Relaxed structures: amorphous SiO2/HfO2 with an oxide layer of 75% Tc and 25% In

Each slab has the added oxide between SiO2 below and HfO2 above. Learned potentials melted, quenched and relaxed it. DFT then relaxed only its middle, for up to 12 steps.

A slab (Hf24In2O120Si24Tc6), relaxed in r2SCAN:
176
Lattice="10.5 0 0 0 10.5 0 0 0 32" pbc="T T F"
O 4.05 3.231 5.458
O 6.595 4.036 5.53
O 1.349 4.02 5.71
O 7.47 6.649 5.721
O 6.12 1.372 5.867
O 3.249 5.728 5.941
O 5.039 7.69 5.876
Si 5.555 2.891 6.043
O 9.084 4.483 6.129
O 6.96 9.418 6.078
Si 2.902 4.169 6.191
Si 7.578 5.099 6.295
Si 6.583 7.89 6.357
O 8.576 0.774 6.549
Si 0.034 3.964 6.695
Si 3.808 7.034 6.705
Si 7.029 0.372 6.804
O 2.605 8.134 6.815
O 0.534 10.145 7.047
O 0.008 2.388 7.083
Si 9.966 0.881 7.359
O 5.448 2.96 7.649
Si 1.488 8.949 7.7
O 2.979 3.756 7.782
O 6.995 5.216 7.83
O 0.316 5.029 7.886
O 6.71 7.757 7.982
O 4.504 6.445 8.079
O 0.514 7.755 8.256
O 6.599 0.377 8.428
Si 6.077 6.374 8.549
Si 4.164 3.02 8.606
O 2.411 9.719 8.786
O 9.461 0.794 8.889
Si 0.559 6.25 8.897
O 3.743 1.508 9.014
O 1.294 1.659 9.41
O 2.059 5.878 9.438
Si 2.517 0.62 9.611
Si 6.278 0.988 9.836
O 4.164 4.019 9.889
Si 10.303 1.619 10.022
O 6.907 2.422 9.99
O 6.282 6.116 10.105
O 10.041 6.277 10.147
O 9.473 2.993 10.271
Si 2.946 5.012 10.508
O 5.268 8.407 10.924
O 2.778 0.305 11.143
O 5.693 0.346 11.099
Si 8.051 2.927 11.07
O 3.71 6.239 11.286
O 10.42 0.849 11.414
Si 6.968 5.807 11.535
O 2.128 4.145 11.557
O 7.572 4.322 11.586
Si 9.776 6.55 11.752
O 8.16 6.826 11.828
O 8.127 1.76 12.194
O 10.467 7.932 12.22
Tc 5.286 9.279 12.363
O 10.225 5.369 12.705
O 5.859 5.85 12.71
Si 4.331 6.334 12.748
Si 2.575 0.279 12.75
Si 9.488 1.048 12.757
O 6.781 9.241 13.062
O 1.572 9.613 13.14
O 4.144 10.433 13.204
O 4.377 7.907 13.308
O 9.357 10.055 13.296
O 2.205 1.642 13.463
In 1.463 4.663 13.462
Si 0.085 8.972 13.453
O 10.177 2.039 13.795
O 3.352 5.706 13.862
Si 1.087 1.963 14.666
O 0.065 8.486 14.952
O 1.415 3.463 15.081
In 3.21 7.177 15.393
O 1.375 6.068 15.592
O 1.028 0.792 15.735
O 9.122 5.43 16.042
O 2.631 8.872 16.116
O 5.03 6.441 16.156
O 5.626 0.329 16.486
O 9.328 2.717 16.558
Hf 0.837 9.495 16.631
Tc 0.019 6.034 16.759
O 5.605 3.849 17.103
O 10.255 7.638 17.331
O 9.51 0.117 17.425
O 3.315 1.548 17.366
Tc 5.125 5.382 17.577
Tc 4.635 0.604 17.83
Tc 9.577 1.775 17.919
O 0.437 5.106 18.126
O 3.567 5.324 18.204
O 4.07 9.631 18.446
O 0.627 2.192 18.582
O 1.22 9.384 18.563
O 6.267 6.035 18.727
O 8.284 2.116 19.008
O 6.505 9.219 18.996
O 5.541 1.461 19.125
O 10.449 0.464 20.447
O 5.356 4.021 20.4
O 0.062 7.359 20.429
O 2.504 0.527 20.521
O 2.518 3.918 20.529
O 0.04 3.971 20.535
O 2.562 7.345 20.475
O 7.866 7.603 20.47
Hf 1.246 9.199 20.471
Hf 6.643 2.391 20.596
O 7.813 4.101 20.572
Tc 6.744 9.099 20.64
O 7.611 0.267 20.655
Hf 1.169 2.205 20.746
Hf 1.212 5.662 20.818
Hf 6.48 5.692 20.889
O 5.517 7.579 20.956
O 5.316 9.886 21.44
O 5.06 2.079 21.918
Hf 3.922 3.867 21.928
Hf 9.198 0.417 22.026
Hf 9.197 3.957 22.042
Hf 3.776 7.34 22.022
Hf 9.281 7.473 22.037
Hf 3.741 0.519 22.053
O 10.376 9.195 22.202
O 10.323 2.176 22.284
O 4.993 5.61 22.27
O 10.348 5.704 22.343
O 7.792 2.211 22.387
O 2.751 9.156 22.438
O 2.526 2.208 22.491
O 2.502 5.691 22.465
O 7.795 5.779 22.477
O 7.801 9.11 22.465
O 8.952 0.443 24.144
O 8.95 3.94 24.146
O 3.699 7.436 24.145
O 8.948 7.438 24.14
O 3.704 0.442 24.151
O 3.701 3.938 24.151
O 1.174 0.441 24.345
O 6.421 0.438 24.341
O 1.171 3.939 24.345
O 6.42 3.937 24.344
O 1.167 7.439 24.334
O 6.418 7.438 24.334
Hf 2.288 2.191 24.636
Hf 7.536 2.188 24.628
Hf 2.284 5.691 24.629
Hf 7.534 5.689 24.623
Hf 2.285 9.188 24.627
Hf 7.534 9.188 24.621
Hf 4.949 0.435 25.736
Hf 10.198 0.438 25.732
Hf 4.948 3.937 25.737
Hf 10.196 3.939 25.734
Hf 4.948 7.436 25.729
Hf 10.196 7.438 25.726
O 3.65 2.191 26.115
O 8.899 2.191 26.106
O 3.649 5.691 26.107
O 8.897 5.694 26.102
O 3.651 9.187 26.101
O 8.9 9.19 26.096
O 0.841 2.189 26.159
O 6.093 2.185 26.155
O 0.84 5.691 26.153
O 6.093 5.689 26.151
O 0.842 9.186 26.151
O 6.094 9.184 26.151

A slab (Hf24In2O120Si24Tc6), relaxed in r2SCAN:
176
Lattice="10.5 0 0 0 10.5 0 0 0 31" pbc="T T F"
O 5.556 5.339 5.016
O 2.915 6.08 5.042
O 4.749 7.971 5.136
O 3.831 10.454 5.055
O 6.627 9.704 5.159
O 1.243 9.675 5.29
Si 4.431 6.442 5.521
O 7.293 3.114 5.568
O 9.223 9.119 5.558
Si 5.069 9.499 5.595
O 1.045 4.351 5.676
O 0.517 7.113 5.674
Si 2.395 0.167 5.853
O 1.891 1.73 5.908
Si 1.555 5.878 5.932
O 9.864 2.401 5.979
Si 6.113 4.17 6.014
Si 0.204 8.68 6.066
Si 7.862 9.688 6.236
Si 0.844 2.901 6.412
Si 8.362 2.306 6.545
O 4.822 3.277 6.486
O 8.015 0.734 6.724
O 4.457 6.346 7.135
O 5.171 9.845 7.194
O 2.683 10.059 7.34
O 6.718 4.893 7.353
O 1.917 5.953 7.513
O 7.599 8.615 7.451
O 0.293 8.938 7.673
O 8.348 3.036 8.016
O 0.941 3.118 8.026
Si 4.509 2.993 8.066
Si 3.371 5.82 8.198
Si 4.021 10.445 8.175
O 3.85 1.557 8.265
Si 7.117 3.914 8.596
O 3.652 4.265 8.615
O 5.904 2.884 8.873
Si 7.706 8.507 9.076
Si 0.088 9.166 9.245
Si 0.447 3.769 9.41
O 10.133 5.16 9.413
O 6.855 7.213 9.485
O 3.971 9.598 9.53
O 3.419 6.613 9.592
O 9.257 8.294 9.611
O 10.289 0.205 9.659
O 7.111 9.784 9.886
O 7.307 4.715 9.98
O 1.414 8.727 10.079
O 10.04 2.72 10.271
O 1.793 3.982 10.27
Si 2.849 9.253 10.647
Si 6.843 6.128 10.677
Si 9.89 1.238 10.854
Si 3.815 6.539 11.166
O 8.36 1.072 11.316
O 5.372 6.152 11.33
O 2.698 0.184 11.4
In 9.718 5.583 11.366
Si 7.152 10.49 11.357
O 3.464 8.09 11.629
O 5.746 0.613 11.786
O 7.95 6.385 11.815
Si 1.954 4.187 11.861
O 3.011 5.427 12.021
O 0.364 1.046 12.155
O 2.455 2.727 12.393
Si 1.943 1.182 12.498
O 0.541 4.598 12.516
O 7.618 9.403 12.523
In 4.493 0.277 13.341
O 10.107 6.949 13.443
O 2.578 0.599 13.861
Si 7.192 9.338 14.074
O 8.299 5.129 14.353
O 5.633 9.433 14.373
O 5.563 1.891 14.61
Tc 9.028 6.583 14.69
O 7.887 7.995 14.719
O 5.145 5.966 14.765
O 7.855 0.192 14.883
O 3.182 4.096 15.098
O 9.968 2.522 15.491
Tc 6.73 1.351 15.755
Tc 4.233 5.128 15.905
O 9.963 6.41 16.11
O 1.76 1.647 16.534
O 7.5 2.689 16.474
Tc 0.359 2.459 16.915
O 3.315 6.249 16.857
O 5.944 0.537 16.959
O 5.304 4.205 16.971
O 7.23 6.196 17.008
O 7.292 8.86 17.078
O 0.802 4.119 17.335
O 1.304 7.686 17.903
O 3.703 1.035 18.075
O 9.97 1.471 18.098
Tc 6.847 7.598 18.075
O 5.077 7.652 18.074
Hf 7.05 4.346 18.242
Hf 0.214 6.041 18.207
O 9.038 4.406 18.59
O 9.081 7.306 18.593
Hf 2.995 7.424 18.781
O 2.115 5.704 19.27
O 6.546 2.948 19.447
O 6.538 5.813 19.471
O 3.08 9.504 19.559
Tc 4.033 0.62 19.657
O 7.028 8.34 19.667
O 5.621 10.446 19.731
O 0.471 9.467 19.968
O 0.792 2.527 20.085
Hf 10.046 0.793 20.231
O 4.035 2.266 20.332
O 10.393 5.965 20.271
Hf 9.653 3.938 20.514
Hf 9.493 8.011 20.463
O 8.597 9.929 20.79
O 8.694 2.134 20.858
O 2.819 7.539 20.914
O 2.982 0.554 21.401
Hf 6.759 2.696 21.419
Hf 1.732 5.865 21.405
Hf 1.86 9.33 21.425
O 8.069 4.493 21.498
Hf 6.679 6.045 21.521
Hf 6.77 9.427 21.497
Hf 2.162 2.573 21.578
O 2.946 4.349 21.585
O 8.129 7.493 21.752
O 0.525 0.687 21.972
O 6.074 0.799 22.005
O 0.47 4.181 22.03
O 5.652 4.297 22.002
O 0.475 7.794 21.985
O 5.595 7.794 21.958
O 1.671 2.5 23.63
O 6.921 2.5 23.628
O 1.672 6 23.632
O 6.922 6.001 23.63
O 1.675 9.495 23.634
O 6.923 9.498 23.631
O 4.395 2.508 23.824
O 9.644 2.499 23.822
O 4.393 6.01 23.826
O 9.645 6.003 23.826
O 4.395 9.505 23.825
O 9.646 9.499 23.825
Hf 0.26 0.75 24.113
Hf 5.51 0.756 24.111
Hf 0.26 4.251 24.112
Hf 5.509 4.258 24.112
Hf 0.264 7.751 24.117
Hf 5.512 7.757 24.114
Hf 2.924 2.506 25.214
Hf 8.172 2.499 25.212
Hf 2.924 6.006 25.218
Hf 8.175 6 25.215
Hf 2.927 9.504 25.219
Hf 8.175 9.499 25.215
O 9.32 0.75 25.637
O 1.629 0.756 25.587
O 4.07 0.757 25.636
O 6.877 0.754 25.586
O 9.319 4.248 25.636
O 1.628 4.256 25.588
O 4.071 4.258 25.638
O 6.878 4.254 25.586
O 1.633 7.751 25.593
O 4.076 7.758 25.645
O 6.883 7.752 25.588
O 9.324 7.752 25.643

A slab (Hf24In2O120Si24Tc6), relaxed in r2SCAN:
176
Lattice="10.5 0 0 0 10.5 0 0 0 32" pbc="T T F"
O 7.792 6.409 5.499
O 9.318 0.576 5.613
O 5.131 6.697 5.607
O 0.735 9.336 5.637
O 4.4 3.028 5.689
O 6.5 4.325 5.652
O 9.634 3.344 5.783
O 7.236 1.981 5.938
O 1.735 3.892 5.874
O 2.828 7.731 5.896
O 10.344 5.91 5.99
Si 6.416 5.857 6.074
Si 8.843 1.992 6.273
Si 5.953 2.95 6.254
O 9.013 8.357 6.253
Si 9.833 9.723 6.349
Si 0.259 4.372 6.393
Si 9.035 6.769 6.455
Si 2.049 9.017 6.494
Si 3.193 3.701 6.602
O 2.794 10.474 6.601
Si 3.943 6.858 6.71
O 3.531 5.275 7.083
O 3.059 2.506 7.725
O 6.294 5.914 7.703
O 9.304 1.963 7.842
O 5.747 2.725 7.843
O 4.352 7.884 7.946
O 9.842 10.011 7.949
Si 2.815 0.906 7.954
O 0.318 4.396 8.021
O 8.743 6.346 8.027
O 1.593 8.544 7.977
O 1.346 0.961 8.645
Si 10.226 0.905 8.676
O 3.918 0.04 8.839
Si 7.461 5.685 8.805
O 7.516 4.09 9.122
Si 4.269 8.944 9.21
Si 6.264 3.048 9.335
O 1.513 6.349 9.408
Si 0.612 5.008 9.47
Si 1.608 7.964 9.476
O 5.661 8.805 10.04
O 7.07 6.567 10.078
O 3.03 8.404 10.127
O 9.791 1.046 10.197
O 6.809 1.773 10.162
O 4.993 3.646 10.193
O 1.392 3.84 10.286
O 0.388 8.597 10.302
O 9.789 5.381 10.369
Si 6.829 8.008 10.839
O 8.28 8.743 10.838
Si 9.777 8.671 11.469
Si 9.871 1.129 11.797
Si 6.846 1.435 11.77
Si 4.726 3.631 11.806
Si 1.432 3.533 11.874
Si 9.726 5.663 11.977
O 0.638 2.12 12.207
O 3.092 3.536 12.208
O 6.534 10.433 12.207
O 8.415 1.725 12.28
O 9.938 7.259 12.307
O 6.489 7.42 12.323
O 10.044 10.067 12.3
O 5.667 2.422 12.412
O 5.421 4.991 12.393
O 8.21 5.299 12.494
O 0.475 4.729 12.569
Si 6.707 5.899 12.847
O 2.944 6.056 14.11
O 6.65 5.908 14.477
O 1.857 3.789 15.163
Tc 3.007 4.988 15.386
O 4.633 4.263 15.559
O 5.505 8.247 16.034
Hf 6.389 5.183 16.214
O 0.297 10.042 16.245
O 7.817 3.739 16.47
O 2.572 8.596 16.46
O 10.246 2.211 16.596
O 7.79 9.492 16.791
O 2.69 5.851 16.87
O 10.349 4.908 16.993
O 7.637 6.716 16.987
Tc 9.401 3.482 17.244
Tc 6.741 8.246 17.164
Tc 1.159 9.033 17.255
O 0.099 7.615 17.561
O 5.511 0.608 17.703
O 5.296 5.809 17.729
O 8.044 1.434 17.988
O 1.561 9.907 18.711
Tc 6.553 1.35 18.773
In 0.713 6.005 18.76
O 6.075 8.483 18.78
Hf 3.781 5.963 18.943
O 5.912 2.978 18.966
O 9.318 3.469 18.96
O 2.307 4.515 19.034
O 2.305 7.317 19.213
O 8.93 9.317 19.362
O 6.671 0.196 20.148
O 10.448 7.353 20.54
O 4.24 4.833 20.6
O 0.331 4.929 20.59
O 4.439 7.275 20.553
In 2.315 8.861 20.67
O 4.055 9.966 20.677
O 0.571 2.355 20.821
O 3.992 2.352 20.845
O 7.595 2.38 20.809
O 7.559 4.887 20.775
Hf 2.3 3.565 20.882
Hf 5.716 8.834 20.925
Tc 9.354 8.822 20.884
O 7.61 7.862 20.978
Hf 9.273 3.627 21.146
Hf 5.861 3.657 21.104
O 0.455 9.765 21.093
O 8.883 10.181 22.109
Hf 3.995 0.893 22.248
Hf 0.635 0.989 22.314
Hf 7.414 1.028 22.316
O 2.291 5.04 22.267
Hf 0.511 6.245 22.264
Hf 4.074 6.214 22.273
Hf 7.565 6.275 22.289
O 2.261 7.547 22.526
O 5.821 10.291 22.472
O 2.305 10.378 22.487
O 5.798 5.092 22.571
O 9.306 5.056 22.613
O 9.283 2.267 22.744
O 2.24 2.352 22.748
O 5.802 2.385 22.722
O 5.716 7.628 22.71
O 9.372 7.622 22.742
O 0.528 1.22 24.392
O 4.025 1.221 24.392
O 7.526 1.222 24.393
O 0.528 6.472 24.384
O 4.029 6.473 24.384
O 7.53 6.473 24.385
O 0.528 3.747 24.582
O 4.025 3.747 24.579
O 7.527 3.749 24.581
O 0.528 8.999 24.581
O 4.033 9 24.58
O 7.531 9.001 24.578
Hf 2.276 2.63 24.874
Hf 5.775 2.633 24.871
Hf 9.276 2.632 24.873
Hf 2.28 7.884 24.864
Hf 5.781 7.884 24.865
Hf 9.278 7.884 24.867
Hf 0.529 5.22 25.969
Hf 4.027 5.22 25.967
Hf 7.528 5.22 25.969
Hf 0.528 10.467 25.975
Hf 4.03 10.468 25.974
Hf 7.53 10.468 25.975
O 2.276 1.26 26.35
O 5.773 1.265 26.347
O 9.28 1.263 26.347
O 2.277 6.513 26.337
O 5.778 6.515 26.339
O 9.281 6.513 26.341
O 2.278 4.07 26.398
O 5.776 4.075 26.393
O 9.277 4.072 26.396
O 2.281 9.318 26.394
O 5.783 9.321 26.396
O 9.276 9.319 26.399

A slab (Hf24In2O120Si24Tc6), relaxed in r2SCAN:
176
Lattice="10.5 0 0 0 10.5 0 0 0 32" pbc="T T F"
O 3.676 7.601 5.438
O 3.082 10.198 5.572
O 2.122 2.226 5.734
O 2.661 4.949 5.728
O 5.307 5.463 5.653
O 0.123 4.007 5.93
O 5.762 9.239 5.945
Si 3.829 6.07 6.035
Si 4.127 9.036 6.117
O 0.396 0.261 6.163
O 7.866 4.524 6.187
O 7.292 7.121 6.178
O 8.358 9.813 6.242
Si 1.979 0.696 6.31
O 8.884 2.026 6.288
Si 1.704 3.715 6.291
Si 6.698 5.622 6.534
Si 9.169 3.607 6.612
Si 7.172 8.71 6.611
Si 9.377 0.523 6.74
O 3.804 6.419 7.618
O 4.008 9.13 7.734
O 2.336 0.606 7.905
O 1.901 3.538 7.894
O 6.119 5.39 8.086
O 9.402 3.874 8.197
O 7.287 8.563 8.245
O 9.405 0.626 8.367
O 8.967 6.445 8.481
Si 3.455 10.267 8.729
Si 4.685 5.792 8.809
Si 9.754 5.168 9.102
O 0.86 5.498 9.154
Si 8.414 7.812 9.155
O 4.608 0.813 9.252
Si 2.023 4.343 9.291
O 9.714 8.765 9.344
O 3.603 4.725 9.422
Si 9.635 10.333 9.749
O 5.056 6.76 10.042
O 2.897 9.459 10.008
O 0.468 0.316 10.524
O 1.58 3.562 10.639
O 9.193 4.841 10.564
O 7.822 7.488 10.605
Si 4.911 1.273 10.778
O 8.427 10.492 10.84
O 6.409 1.857 11.011
O 3.984 2.536 11.209
Si 3.345 9.388 11.566
Si 4.815 6.7 11.651
O 4.581 10.46 11.715
O 4.463 5.172 12.022
O 3.726 7.868 11.984
Si 0.791 0.345 12.123
Si 1.365 3.393 12.246
Si 9.115 4.707 12.16
Si 7.676 7.371 12.202
Si 4.206 3.623 12.415
O 2.067 9.891 12.434
Si 6.904 2.376 12.486
O 8.04 3.527 12.471
O 6.14 7.019 12.501
Si 8.435 10.308 12.468
O 1.058 1.855 12.569
O 0.093 4.305 12.716
O 8.626 6.154 12.746
O 7.951 8.817 12.88
O 9.985 10.367 12.947
O 7.55 1.014 13.14
O 2.722 3.734 13.086
O 5.55 3.031 13.182
O 3.427 1.234 14.808
O 4.163 9.075 14.87
O 1.555 9.802 15.424
Tc 3.175 10.25 15.564
O 0.598 3.301 16.227
O 8.347 4.481 16.235
O 7.536 8.564 16.411
O 3.287 5.546 16.596
O 9.842 9.696 17.203
O 3.568 10.416 17.334
Tc 7.397 4.605 17.615
O 6.573 6.076 17.594
O 9.505 6.903 17.599
Tc 8.734 8.505 17.564
Tc 0.345 2.6 17.717
O 6.284 3.347 17.65
O 9.25 2.092 17.824
O 6.821 0.571 18.011
O 1.434 1.282 17.982
Tc 3.381 6.035 18.188
O 4.163 7.52 18.259
O 1.736 6.253 18.806
O 0.726 3.765 19.011
O 8.462 4.525 19.126
O 4.287 4.833 19.076
Hf 2.78 0.192 19.175
In 10.238 5.82 19.238
O 8.087 8.783 19.182
O 4.673 1.862 19.272
O 1.491 9.292 19.342
Tc 5.994 0.717 19.434
O 4.882 9.794 19.453
O 7.002 1.861 20.456
O 2.402 1.799 20.64
O 10.001 7.33 20.774
In 4.615 3.582 20.895
O 9.929 2.176 21.036
O 6.564 10.068 21.048
O 6.497 4.476 21.11
O 10.037 4.73 21.102
O 3.069 7.431 21.071
O 6.44 7.462 21.086
O 2.797 4.53 21.188
Hf 1.243 8.674 21.242
O 9.937 9.838 21.211
O 3.079 9.931 21.175
Hf 8.3 3.474 21.281
Hf 8.252 8.611 21.311
Hf 1.156 3.312 21.369
Hf 4.736 8.565 21.456
O 4.755 1.894 22.208
Hf 9.946 0.802 22.571
Hf 2.935 0.859 22.561
Hf 6.499 0.86 22.643
Hf 2.979 6.012 22.592
Hf 6.436 5.983 22.569
Hf 10.02 6.09 22.642
O 8.137 2.025 22.78
O 1.203 7.197 22.754
O 8.29 7.193 22.759
O 1.228 1.986 22.903
O 4.739 7.182 22.927
O 4.717 4.706 23.022
O 8.264 4.667 22.986
O 4.793 9.941 23.046
O 8.152 9.932 23.016
O 1.26 9.953 22.972
O 1.152 4.657 23.072
O 2.97 0.575 24.696
O 6.471 0.577 24.691
O 9.961 0.577 24.693
O 2.972 5.826 24.701
O 6.475 5.829 24.703
O 9.964 5.827 24.704
O 2.975 3.297 24.89
O 6.472 3.3 24.895
O 9.97 3.301 24.892
O 2.974 8.547 24.892
O 6.476 8.547 24.895
O 9.973 8.547 24.892
Hf 1.223 4.414 25.181
Hf 4.723 4.414 25.183
Hf 8.221 4.417 25.186
Hf 1.222 9.662 25.178
Hf 4.726 9.661 25.176
Hf 8.223 9.663 25.176
Hf 2.973 1.825 26.279
Hf 6.471 1.823 26.279
Hf 9.969 1.826 26.278
Hf 2.974 7.077 26.284
Hf 6.475 7.076 26.289
Hf 9.972 7.077 26.288
O 1.215 0.529 26.649
O 4.725 0.527 26.649
O 8.218 0.53 26.65
O 1.224 2.97 26.702
O 4.72 2.969 26.709
O 8.221 2.972 26.709
O 1.224 5.78 26.656
O 4.723 5.779 26.658
O 8.22 5.78 26.666
O 1.223 8.223 26.707
O 4.724 8.222 26.706
O 8.226 8.225 26.711

A slab (Hf24In2O120Si24Tc6), relaxed in r2SCAN:
176
Lattice="10.5 0 0 0 10.5 0 0 0 32" pbc="T T F"
O 2.317 4.683 5.352
O 4.77 3.497 5.545
O 10.159 4.002 5.514
O 4.715 6.122 5.623
O 7.372 3.883 5.904
Si 3.841 4.795 5.944
O 1.594 2.268 6.126
Si 1.159 3.825 6.141
O 6.919 7.622 6.156
O 6.469 1.469 6.378
Si 6.066 3.047 6.428
O 2.811 0.039 6.498
Si 8.874 3.632 6.466
O 8.157 9.908 6.499
Si 5.41 7.195 6.633
O 4.389 8.449 6.701
O 8.982 2.022 6.759
O 9.612 7.793 6.913
Si 8.081 8.376 7.04
Si 7.846 0.887 7.055
Si 2.26 1.358 7.275
Si 3.17 9.232 7.391
O 3.602 4.779 7.544
O 1.856 8.238 7.558
O 1.033 4.197 7.727
O 8.996 4.578 7.789
O 5.712 3.369 8
Si 0.318 7.854 8.034
O 3.384 2.216 8.087
O 5.585 6.609 8.148
O 1.217 0.791 8.377
Si 4.162 3.597 8.486
O 7.768 0.681 8.641
Si 10.361 4.846 8.641
O 7.567 8.204 8.6
O 0.245 6.421 8.807
O 3.718 9.927 8.768
O 10.392 9.069 9.01
Si 6.377 7.403 9.332
Si 0.528 10.452 9.537
O 5.582 0.852 9.975
Si 7.156 1.274 10.009
O 3.91 3.973 10.022
O 10.169 4.057 10.031
O 7.709 2.817 10.121
O 5.505 8.55 10.093
Si 4.705 9.975 10.06
O 9.941 0.935 10.183
O 6.837 6.389 10.466
O 1.494 10.076 10.782
Si 8.926 3.562 10.952
O 7.741 0.541 11.358
Si 4.291 4.544 11.502
O 4.053 9.94 11.535
Si 9.265 0.974 11.66
O 5.876 4.236 11.671
O 3.989 6.108 11.721
O 8.443 4.856 11.753
Si 6.96 5.441 11.803
O 9.382 2.516 12.107
Si 1.249 0.118 12.286
O 1.749 1.676 12.395
O 10.163 0.064 12.642
O 3.508 3.635 12.618
In 5.144 7.475 12.733
O 7.001 8.86 12.78
O 6.688 6.251 13.143
Si 3.768 10.063 13.14
Si 2.96 2.3 13.269
O 2.157 9.796 13.317
O 4.053 1.125 13.539
O 9.433 8.284 13.936
O 4.529 8.937 13.952
Tc 7.924 8.951 14.233
O 7.91 0.189 14.685
O 10.384 4.727 14.704
O 2.356 2.646 14.795
O 7.184 8.032 15.448
O 7.805 4.75 15.558
O 10.41 1.578 15.72
Tc 9.393 4.92 16.034
Tc 1.585 1.66 16.126
O 2.121 0.088 16.231
In 8.54 0.782 16.619
O 9.449 9.459 16.558
O 4.266 1.662 16.735
O 9.686 6.479 16.811
O 5.073 4.257 16.907
O 7.001 2.22 17.001
O 9.792 3.681 17.212
O 2.046 6.17 17.283
O 4.787 7.895 17.271
Tc 5.374 2.71 17.463
O 1.692 2.398 17.632
O 6.876 9.794 17.58
Hf 9.079 8.186 17.868
O 7.264 7.294 18.244
Tc 5.807 8.651 18.34
O 9.126 1.425 18.615
Tc 1.511 6.424 18.838
O 0.524 7.952 18.752
O 8.129 4.673 19.145
O 5.126 2.678 19.191
O 0.609 4.998 19.239
O 4.731 9.731 19.219
Hf 9.503 3.393 19.357
O 9.066 9.593 19.352
O 2.925 6.572 19.76
O 5.385 5.355 19.949
Si 8.517 0.647 20.007
Hf 7.195 6.153 20.076
O 6.008 7.929 20.134
O 8.083 2.291 20.498
O 8.995 7.123 20.451
O 2.599 3.086 20.675
O 1.583 10.038 20.668
O 7.128 10.468 20.702
Hf 10.477 8.977 20.758
Hf 4.438 3.977 20.881
O 0.846 7.08 21.187
O 9.538 0.378 21.327
O 10.141 3.579 21.317
Hf 5.272 9.527 21.32
O 4.215 0.576 21.892
O 3.748 8.409 21.993
O 5.907 3.629 22.102
O 7.958 5.379 22.052
Hf 1.5 3.531 22.166
O 3.245 5.088 22.163
Hf 7.782 3.248 22.255
Hf 9.593 6.55 22.317
Hf 2.478 6.961 22.413
Hf 2.431 10.446 22.391
O 9.323 8.54 22.543
Hf 8.061 10.177 22.619
O 1.4 1.657 22.936
O 6.47 8.974 22.87
O 7.211 1.524 23.015
O 0.785 5.376 23.009
O 1.391 8.717 23.03
O 2.551 3.43 24.596
O 7.801 3.427 24.6
O 2.546 6.937 24.594
O 7.798 6.926 24.599
O 2.553 10.428 24.592
O 7.804 10.422 24.6
O 0.025 3.43 24.788
O 5.278 3.429 24.794
O 0.022 6.931 24.788
O 5.273 6.929 24.791
O 0.027 10.429 24.787
O 5.278 10.428 24.793
Hf 1.143 1.679 25.077
Hf 6.393 1.678 25.086
Hf 1.139 5.182 25.079
Hf 6.39 5.18 25.084
Hf 1.142 8.68 25.076
Hf 6.391 8.678 25.084
Hf 3.806 3.428 26.18
Hf 9.058 3.427 26.181
Hf 3.803 6.93 26.179
Hf 9.056 6.928 26.18
Hf 3.806 10.427 26.178
Hf 9.061 10.426 26.18
O 2.514 1.681 26.549
O 2.511 5.184 26.55
O 4.955 1.678 26.606
O 7.767 1.68 26.555
O 10.207 1.677 26.601
O 4.951 5.179 26.607
O 7.764 5.18 26.554
O 10.204 5.179 26.603
O 2.513 8.685 26.55
O 4.954 8.676 26.606
O 7.764 8.677 26.556
O 10.206 8.679 26.603
